Relaxed surfaces of Sm2Pd2Pb (P4/mbm)

Miller indices refer to the conventional cell with roughly a = 7.8 Å, c = 3.8 Å. A slab's termination, or an adsorbate's site, needn't be the most stable one. Unless it was free, the lattice is the bulk crystal's, which may come from another functional.

A (201) slab with N added as an adsorbate (NPb6Pd12Sm12), relaxed in RPBE with the first 16 atoms held:
31
Lattice="8.0394 0 0 0 11.0854 0 0 0 22.3668" pbc="T T F"
Pd 6.895 1.693 6.693
Pd 5.164 7.235 6.693
Sm 5.394 4.194 6.922
Sm 6.665 9.737 6.922
Pb 4.003 0.94 7.091
Pb 0.017 6.483 7.091
Pd 1.056 0.267 7.736
Sm 1.416 3.274 7.674
Pd 2.963 5.81 7.736
Sm 2.603 8.817 7.674
Pd 7.084 4.378 9.186
Pd 4.975 9.921 9.186
Sm 6.656 1.325 9.546
Sm 5.403 6.868 9.546
Pb 4.02 3.654 9.933
Pb 0 9.196 9.933
Sm 2.608 0.476 10.343
Sm 1.398 5.961 10.327
Pd 3.021 8.489 10.639
Pd 0.97 2.927 10.707
Pd 5.081 1.36 12.035
Pd 6.979 7.071 12.076
Sm 5.394 9.548 12.211
Sm 6.517 4.055 12.44
Pb 8.034 0.761 12.752
Sm 1.344 8.667 12.944
Pd 1.16 5.684 13.138
Pd 2.871 0.029 13.168
Sm 2.877 3.253 13.159
Pb 4.137 6.523 13.23
N 4.692 4.335 13.631

A (201) slab with N added as an adsorbate (NPb6Pd12Sm12), relaxed in RPBE with the first 16 atoms held:
31
Lattice="8.0394 0 0 0 11.0854 0 0 0 22.3668" pbc="T T F"
Pd 6.895 1.693 6.693
Pd 5.164 7.235 6.693
Sm 5.394 4.194 6.922
Sm 6.665 9.737 6.922
Pb 4.003 0.94 7.091
Pb 0.017 6.483 7.091
Pd 1.056 0.267 7.736
Sm 1.416 3.274 7.674
Pd 2.963 5.81 7.736
Sm 2.603 8.817 7.674
Pd 7.084 4.378 9.186
Pd 4.975 9.921 9.186
Sm 6.656 1.325 9.546
Sm 5.403 6.868 9.546
Pb 4.02 3.654 9.933
Pb 0 9.196 9.933
Sm 2.645 0.435 10.298
Sm 1.378 5.988 10.325
Pd 0.993 2.872 10.544
Pd 3.049 8.492 10.669
Pd 5.092 1.421 12.078
Pd 6.975 7.07 12.088
Sm 5.428 9.568 12.197
Sm 6.778 3.986 12.439
Pb 8 0.667 12.676
Pb 4.031 6.327 12.689
Sm 1.34 8.669 12.974
Pd 2.888 0.005 13.14
Sm 2.448 3.055 13.134
Pd 1.287 5.805 13.237
N 0.515 3.872 13.681

A (201) slab with N added as an adsorbate (NPb6Pd12Sm12), relaxed in RPBE with the first 16 atoms held:
31
Lattice="8.0394 0 0 0 11.0854 0 0 0 22.3668" pbc="T T F"
Pd 6.895 1.693 6.693
Pd 5.164 7.235 6.693
Sm 5.394 4.194 6.922
Sm 6.665 9.737 6.922
Pb 4.003 0.94 7.091
Pb 0.017 6.483 7.091
Pd 1.056 0.267 7.736
Sm 1.416 3.274 7.674
Pd 2.963 5.81 7.736
Sm 2.603 8.817 7.674
Pd 7.084 4.378 9.186
Pd 4.975 9.921 9.186
Sm 6.656 1.325 9.546
Sm 5.403 6.868 9.546
Pb 4.02 3.654 9.933
Pb 0 9.196 9.933
Sm 2.625 0.472 10.293
Sm 1.394 6.006 10.311
Pd 1.002 2.944 10.665
Pd 3.052 8.494 10.669
Pd 5.176 1.427 12.127
Pd 7.006 7.127 12.099
Sm 5.402 9.583 12.187
Sm 6.68 4.078 12.28
Pb 4.004 6.424 12.787
Pb 8.024 0.879 12.935
Sm 1.393 8.657 12.97
Pd 2.87 0.102 13.113
Sm 2.736 3.161 13.106
N 0.555 3.271 13.091
Pd 1.171 5.724 13.176
